Relaxed point defects in VScO3 (Ibca)

Each is one defect in a periodic cell, named by the atoms that it adds and removes. Nearby atoms may have rearranged, and its site needn't be the most stable one. Unless it was free, the lattice is the bulk crystal's, which may come from another functional.

One Sc vacancy (O72Sc23V24, net moment 45 μB), relaxed in r2SCAN:
119
Lattice="-9.5701 0 0 0 9.7109 0 14.3552 -14.5663 -14.3066" pbc="T T T"
Sc 4.857 -7.256 -13.971
Sc 9.526 -12.189 -13.942
O 11.075 -10.916 -13.211
O 6.32 -8.531 -13.225
O 10.57 -8.293 -13.162
O 12.869 -6.041 -13.228
O 8.07 -13.348 -13.12
O 3.791 -13.162 -13.137
O 5.797 -11.163 -13.141
O 8.568 -6.382 -13.026
O 8.427 -10.774 -12.759
O 3.664 -8.638 -12.761
O 10.697 -3.823 -12.751
O 5.856 -6.066 -12.472
V 7.159 -7.203 -11.978
V 9.185 -4.883 -11.96
V 7.2 -2.493 -11.951
V 5.121 -9.714 -11.938
V 9.884 -9.718 -11.937
V 11.963 -7.289 -11.943
V 4.463 -4.884 -11.912
V 11.956 -2.445 -11.935
O 3.637 -10.791 -11.103
O 8.41 -8.615 -11.116
O 10.704 -5.927 -11.109
O 5.918 -3.797 -11.081
O 1.515 -8.533 -10.654
O 5.805 -8.276 -10.71
O 3.753 -6.292 -10.693
O 8.57 -3.443 -10.681
O 10.558 -1.432 -10.702
O 8.055 -6.028 -10.616
O 3.276 -3.688 -10.645
O 6.307 -1.195 -10.636
Sc 9.566 -7.286 -9.921
Sc 4.79 -2.423 -9.909
Sc 7.186 -9.386 -9.563
Sc 2.371 -5.188 -9.544
Sc 7.168 -4.525 -9.522
Sc 2.394 -0.332 -9.55
Sc 4.786 -7.287 -9.186
Sc -0.002 -2.431 -9.173
O 3.271 -8.527 -8.454
O -0.99 -8.291 -8.39
O 0.985 -6.284 -8.384
O 6.293 -6.043 -8.44
O 1.514 -3.671 -8.438
O 5.772 -3.426 -8.37
O 3.79 -1.427 -8.384
O 8.056 -1.187 -8.439
O 3.636 -5.924 -7.993
O -1.148 -3.786 -7.975
O 1.149 -1.071 -7.99
O 5.934 1.065 -8
V 2.393 -7.281 -7.161
V 7.177 -7.287 -7.158
V -0.316 -0.002 -7.159
V 4.474 -0.002 -7.16
V 0.316 -4.857 -7.148
V 5.096 -4.857 -7.147
V -2.393 -2.425 -7.146
V 2.393 -2.432 -7.149
O -1.149 -5.926 -6.317
O 3.636 -3.791 -6.306
O 5.934 -1.068 -6.314
O 1.148 1.069 -6.331
O -3.271 -3.671 -5.853
O 0.99 -3.436 -5.917
O -0.985 -1.429 -5.923
O 3.277 -1.188 -5.867
O -1.514 1.184 -5.868
O 3.798 1.429 -5.937
O 5.781 3.428 -5.922
O 1.515 3.668 -5.867
Sc 4.784 -2.432 -5.12
Sc 0.002 2.424 -5.134
Sc -2.371 -0.333 -4.763
Sc 2.402 0.33 -4.785
Sc -2.394 4.523 -4.757
Sc 2.385 -4.531 -4.743
Sc 0.004 -2.43 -4.385
Sc -4.79 2.433 -4.398
O -1.515 -3.678 -3.652
O 1.515 -1.173 -3.69
O -3.276 1.168 -3.662
O 3.263 3.66 -3.671
O -5.805 -3.421 -3.597
O -3.753 -1.436 -3.614
O 1 1.413 -3.625
O -0.988 3.423 -3.605
O -1.134 -1.071 -3.198
O -5.918 1.059 -3.225
O -3.637 3.776 -3.203
O 1.16 5.951 -3.19
V -4.463 -0.028 -2.394
V -7.2 2.363 -2.356
V -2.385 2.411 -2.372
V -0.314 4.848 -2.37
V -5.121 4.853 -2.369
V -2.393 7.277 -2.364
V -7.159 -2.348 -2.329
V 0.386 -0.028 -2.346
O -5.856 -1.211 -1.835
O -1.126 1.032 -1.556
O 1.143 3.793 -1.547
O -3.664 5.929 -1.546
O 1.002 8.184 -1.28
O -8.07 1.219 -1.187
O -3.791 1.404 -1.17
O -5.797 3.403 -1.165
O -1.505 3.65 -1.095
O -6.32 6.036 -1.082
O -1 6.274 -1.145
O -3.299 8.525 -1.079
Sc 0.044 2.378 -0.364
Sc -4.857 7.311 -0.336
Sc -2.393 0.321 0
Sc -7.178 4.512 0
Sc -2.393 5.176 0
